Relaxed point defects in HfS3 (P21/m)

Each is one defect in a periodic cell, named by the atoms that it adds and removes. Nearby atoms may have rearranged, and its site needn't be the most stable one. Unless it was free, the lattice is the bulk crystal's, which may come from another functional.

One S vacancy (Hf16S47), relaxed in HSE06+D3(BJ):
63
Lattice="-1.1393 7.131 8.715 1.1393 7.131 -8.715 -10.0582 -7.131 -0.048" pbc="T T T"
S -4.299 2.672 -7.227
S 0.743 6.225 -7.214
Hf -8.258 0.891 -5.796
Hf -3.221 4.45 -5.749
S -5.746 0.891 -4.864
S -0.714 4.412 -4.88
S -5.741 4.457 -4.856
S -0.71 8.022 -4.893
S -8.255 -0.864 -3.903
S -8.255 2.646 -3.903
S -3.208 2.673 -3.885
S -3.191 6.255 -3.892
Hf -5.735 -0.889 -3.002
Hf -5.735 2.671 -3.002
Hf -0.69 2.673 -2.986
Hf -5.705 6.245 -2.998
Hf -0.694 6.219 -3.037
Hf -0.694 9.826 -3.037
S -9.688 -2.644 -1.556
S -9.688 4.427 -1.556
S -6.794 0.891 -1.483
S -4.72 0.891 -1.484
S -4.654 4.449 -1.52
S -4.59 8.022 -1.539
S -6.721 -2.681 -1.443
S -1.696 0.891 -1.427
S -6.721 4.464 -1.443
S -1.693 4.474 -1.441
S -6.663 8.022 -1.414
S -0.806 8.022 -1.434
S -1.693 11.571 -1.441
S -8.386 -4.447 1.379
S -8.388 -0.889 1.369
S -3.37 -0.902 1.39
S -8.388 2.672 1.369
S -3.37 2.684 1.39
S -8.386 6.23 1.379
S -3.37 6.244 1.391
S -3.37 9.801 1.391
S -5.437 -0.9 1.485
S -5.437 2.683 1.485
S -0.396 2.688 1.501
S -5.438 6.242 1.488
S -0.394 6.233 1.519
S -0.394 9.812 1.519
Hf -9.386 -2.666 2.949
Hf -9.387 0.891 2.942
Hf -4.358 0.891 2.945
Hf -9.386 4.448 2.949
Hf -4.36 4.464 2.966
Hf -4.365 8.022 2.969
S -1.853 4.502 3.835
S -6.873 0.891 3.852
S -6.88 4.457 3.859
S -1.849 8.022 3.874
S -9.364 -0.889 4.809
S -9.364 2.672 4.809
S -4.33 2.659 4.823
S -4.348 6.241 4.83
Hf -6.844 2.669 5.717
Hf -1.829 6.241 5.729
S -10.824 0.891 7.173
S -5.793 4.464 7.195

One interstitial H atom (HHf12S36, charge +1), loosely relaxed in r2SCAN+rVV10:
49
Lattice="3.9234 0 8.9197 10.208 0 0.021 0 10.7868 0" pbc="T T T"
S 1.728 2.676 1.516
S 6.816 2.68 1.512
S 9.876 2.661 1.531
S 1.77 6.25 1.489
S 4.766 6.27 1.523
S 6.829 6.273 1.515
S 9.914 6.251 1.503
S 1.746 9.873 1.481
S 4.766 9.881 1.522
S 6.832 9.869 1.512
S 9.891 9.852 1.521
S 4.756 2.707 1.567
Hf 5.799 8.069 3.05
Hf 10.955 8.05 3.033
Hf 5.807 0.876 3.07
Hf 10.91 0.864 3.068
Hf 5.81 4.496 3.091
Hf 10.927 4.469 3.073
S 8.337 0.881 3.947
S 8.371 4.474 3.94
S 8.382 7.968 3.86
S 3.254 0.866 3.971
S 3.258 4.467 3.969
S 3.269 8.071 3.96
S 5.807 2.674 4.932
S 10.894 2.666 4.929
S 5.816 6.288 4.924
S 10.922 6.269 4.919
S 5.833 9.884 4.944
S 10.922 9.851 4.91
Hf 8.39 9.699 5.608
Hf 3.235 2.67 5.828
Hf 8.337 2.715 5.779
Hf 8.369 6.243 5.798
Hf 3.254 6.265 5.823
Hf 3.247 9.856 5.837
S 9.247 0.741 7.261
S 9.413 8.006 7.305
S 7.36 8.189 7.325
S 4.254 0.858 7.379
S 12.394 0.882 7.381
S 9.373 4.397 7.37
S 4.275 4.451 7.366
S 12.418 4.485 7.389
S 7.314 4.58 7.354
S 4.293 8.047 7.361
S 12.436 8.071 7.404
S 7.285 1.209 7.721
H 7.61 2.006 8.817

One interstitial H atom (HHf12S36, charge -1), loosely relaxed in r2SCAN+rVV10:
49
Lattice="3.9234 0 8.9197 10.208 0 0.021 0 10.7868 0" pbc="T T T"
S 1.717 2.693 1.543
S 1.713 6.288 1.539
S 1.708 9.883 1.534
S 4.759 2.698 1.621
S 6.82 2.693 1.619
S 9.859 2.698 1.57
S 4.762 6.294 1.613
S 6.823 6.289 1.611
S 9.859 6.292 1.577
S 4.757 9.889 1.616
S 6.817 9.885 1.603
S 9.854 9.891 1.58
Hf 10.894 0.899 3.117
Hf 10.894 4.491 3.118
Hf 10.894 8.089 3.117
Hf 5.791 0.888 3.168
Hf 5.792 4.502 3.169
Hf 5.792 8.091 3.166
S 3.232 0.884 4.036
S 8.346 0.886 4.049
S 3.232 4.508 4.034
S 8.346 4.507 4.05
S 3.223 8.089 4.011
S 8.356 8.091 4.032
S 10.896 6.267 4.941
S 10.897 9.914 4.94
S 5.789 2.696 5.008
S 10.893 2.696 4.971
S 5.792 6.295 5.002
S 5.792 9.886 5.003
Hf 3.225 2.699 5.86
Hf 8.351 2.697 5.874
Hf 3.174 6.347 5.924
Hf 8.409 6.344 5.941
Hf 3.175 9.832 5.923
Hf 8.411 9.837 5.941
H 5.789 8.089 7.185
S 9.748 8.091 7.315
S 12.037 8.09 7.309
S 4.243 0.891 7.41
S 7.339 0.896 7.435
S 9.399 0.916 7.444
S 4.242 4.499 7.413
S 7.337 4.501 7.435
S 9.397 4.475 7.445
S 4.277 8.09 7.391
S 7.302 8.094 7.402
S 12.392 0.915 7.451
S 12.39 4.482 7.453

One interstitial H atom (HHf12S36, atomic moments summing to 0.7 μB), loosely relaxed in r2SCAN+rVV10:
49
Lattice="3.9234 0 8.9197 10.208 0 0.021 0 10.7868 0" pbc="T T T"
S 1.717 2.694 1.54
S 1.713 6.292 1.541
S 1.713 9.88 1.54
S 4.765 2.697 1.621
S 6.826 2.693 1.626
S 9.859 2.698 1.567
S 4.765 6.297 1.613
S 6.827 6.294 1.611
S 9.857 6.292 1.575
S 4.765 9.884 1.615
S 6.826 9.876 1.608
S 9.857 9.891 1.572
Hf 10.893 0.904 3.11
Hf 10.894 4.489 3.11
Hf 10.89 8.09 3.113
Hf 5.797 0.887 3.164
Hf 5.792 4.504 3.165
Hf 5.795 8.088 3.166
S 3.24 0.893 4.024
S 8.341 0.884 4.049
S 3.239 4.504 4.023
S 3.226 8.095 4.019
S 8.339 4.501 4.052
S 8.356 8.085 4.05
S 10.894 6.254 4.935
S 10.89 9.925 4.936
S 5.789 2.695 5.008
S 10.893 2.696 4.968
S 5.794 6.3 5.022
S 5.794 9.88 5.021
Hf 3.226 2.702 5.854
Hf 8.348 2.693 5.877
Hf 3.164 6.311 5.891
Hf 8.422 6.309 5.933
Hf 3.162 9.877 5.894
Hf 8.415 9.865 5.931
S 12.006 8.1 7.216
H 5.799 8.091 7.279
S 9.769 8.081 7.287
S 4.236 0.899 7.414
S 7.334 0.895 7.438
S 12.385 0.928 7.445
S 4.242 4.502 7.41
S 7.339 4.498 7.437
S 9.399 4.463 7.449
S 4.242 8.096 7.421
S 9.393 0.91 7.455
S 12.392 4.487 7.455
S 7.318 8.089 7.459

P in place of one S atom (Hf12PS35, charge +1), loosely relaxed in r2SCAN+rVV10:
48
Lattice="3.9234 0 8.9197 10.208 0 0.021 0 10.7868 0" pbc="T T T"
S 4.833 2.234 0.909
S 1.719 2.72 1.533
S 1.736 6.306 1.538
S 1.716 9.909 1.528
S 6.778 9.946 1.522
S 9.857 2.722 1.567
S 4.747 6.154 1.607
S 6.799 6.32 1.597
S 9.881 6.302 1.563
S 4.725 9.767 1.572
S 9.86 9.892 1.571
S 6.66 2.837 1.655
Hf 5.772 0.867 3.098
Hf 10.891 0.924 3.087
Hf 10.903 4.505 3.108
Hf 5.77 8.098 3.1
Hf 10.915 8.103 3.095
Hf 5.791 4.646 3.324
S 8.341 8.027 3.917
S 3.253 0.923 3.969
S 8.348 0.927 3.983
S 3.258 4.465 3.989
S 8.34 4.505 4.012
S 3.235 8.092 4.005
S 5.802 9.885 4.944
S 5.79 2.684 4.982
S 10.899 2.689 4.983
S 10.908 6.304 4.956
S 5.8 6.385 5.05
S 10.886 9.932 4.977
Hf 8.35 9.764 5.667
Hf 3.25 2.683 5.881
Hf 8.377 2.725 5.906
Hf 3.224 6.297 5.869
Hf 8.378 6.294 5.854
Hf 3.243 9.895 5.858
S 7.504 0.756 7.312
S 4.323 0.887 7.365
S 4.281 4.506 7.392
S 7.357 4.471 7.443
S 12.424 4.486 7.434
S 9.41 4.659 7.412
S 4.261 8.099 7.401
S 7.347 8.062 7.368
S 12.407 8.091 7.424
S 9.397 8.235 7.358
S 12.455 0.885 7.459
P 9.414 1.345 7.956

P in place of one S atom (Hf12PS35, charge +3), loosely relaxed in r2SCAN+rVV10:
48
Lattice="3.9234 0 8.9197 10.208 0 0.021 0 10.7868 0" pbc="T T T"
S 4.657 2.358 1.301
S 1.712 2.711 1.473
S 9.856 2.687 1.528
S 1.753 6.317 1.535
S 9.898 6.299 1.54
S 9.887 9.844 1.538
S 1.744 9.867 1.514
S 6.752 9.968 1.518
S 4.695 6.208 1.576
S 6.755 6.35 1.567
S 4.689 9.795 1.57
S 6.633 2.842 1.72
Hf 10.921 0.885 3.026
Hf 10.921 4.5 3.043
Hf 5.729 8.111 3.096
Hf 10.926 8.089 3.099
Hf 5.748 0.82 3.168
Hf 5.725 4.688 3.278
S 8.33 0.854 3.886
S 8.341 4.631 3.874
S 8.325 8.1 3.877
S 3.235 0.901 4.008
S 3.235 4.477 4.001
S 3.223 8.084 4.036
S 5.784 2.707 4.944
S 10.877 2.65 4.912
S 10.869 6.24 5.001
S 5.807 9.876 4.994
S 10.871 9.937 4.982
S 5.809 6.371 5.059
Hf 8.352 2.794 5.475
Hf 8.373 6.448 5.73
Hf 8.374 9.808 5.682
Hf 3.245 2.689 5.899
Hf 3.222 6.302 5.913
Hf 3.227 9.887 5.895
S 7.679 0.998 7.291
S 7.339 8.143 7.335
S 9.4 8.133 7.345
S 4.305 0.89 7.395
S 4.321 4.492 7.39
S 7.625 4.471 7.352
S 4.249 8.086 7.438
S 12.438 0.9 7.462
S 12.462 4.503 7.478
S 12.395 8.099 7.456
S 9.543 3.738 7.565
P 9.358 1.66 8.334

P in place of one S atom (Hf12PS35, charge +2, atomic moments summing to 0.6 μB), loosely relaxed in r2SCAN+rVV10:
48
Lattice="3.9234 0 8.9197 10.208 0 0.021 0 10.7868 0" pbc="T T T"
S 4.817 2.274 0.953
S 1.722 2.723 1.533
S 1.745 6.311 1.537
S 1.713 9.909 1.518
S 6.757 9.954 1.522
S 9.861 2.72 1.562
S 4.727 6.155 1.607
S 6.781 6.327 1.599
S 9.891 6.302 1.558
S 4.701 9.77 1.61
S 9.857 9.882 1.576
S 6.656 2.844 1.697
Hf 5.762 0.854 3.136
Hf 10.9 0.917 3.074
Hf 10.914 4.511 3.097
Hf 5.757 8.09 3.115
Hf 10.924 8.099 3.095
Hf 5.763 4.669 3.338
S 8.343 8.009 3.913
S 3.253 0.93 3.986
S 8.344 0.915 3.967
S 3.255 4.462 4.001
S 8.337 4.544 3.975
S 3.235 8.091 4.022
S 5.792 2.689 4.99
S 10.886 2.682 4.984
S 10.903 6.302 4.963
S 5.815 9.889 4.963
S 10.887 9.943 4.983
S 5.802 6.393 5.069
Hf 8.368 9.746 5.633
Hf 8.365 2.791 5.761
Hf 3.249 2.692 5.904
Hf 3.219 6.298 5.89
Hf 8.382 6.314 5.869
Hf 3.244 9.893 5.873
S 7.588 0.806 7.357
S 4.332 0.885 7.379
S 4.272 4.505 7.419
S 7.347 4.47 7.402
S 9.406 4.544 7.375
S 4.26 8.095 7.415
S 7.352 8.117 7.368
S 12.405 8.099 7.44
S 9.408 8.215 7.359
S 12.471 0.895 7.475
S 12.416 4.493 7.45
P 9.438 1.34 8.089
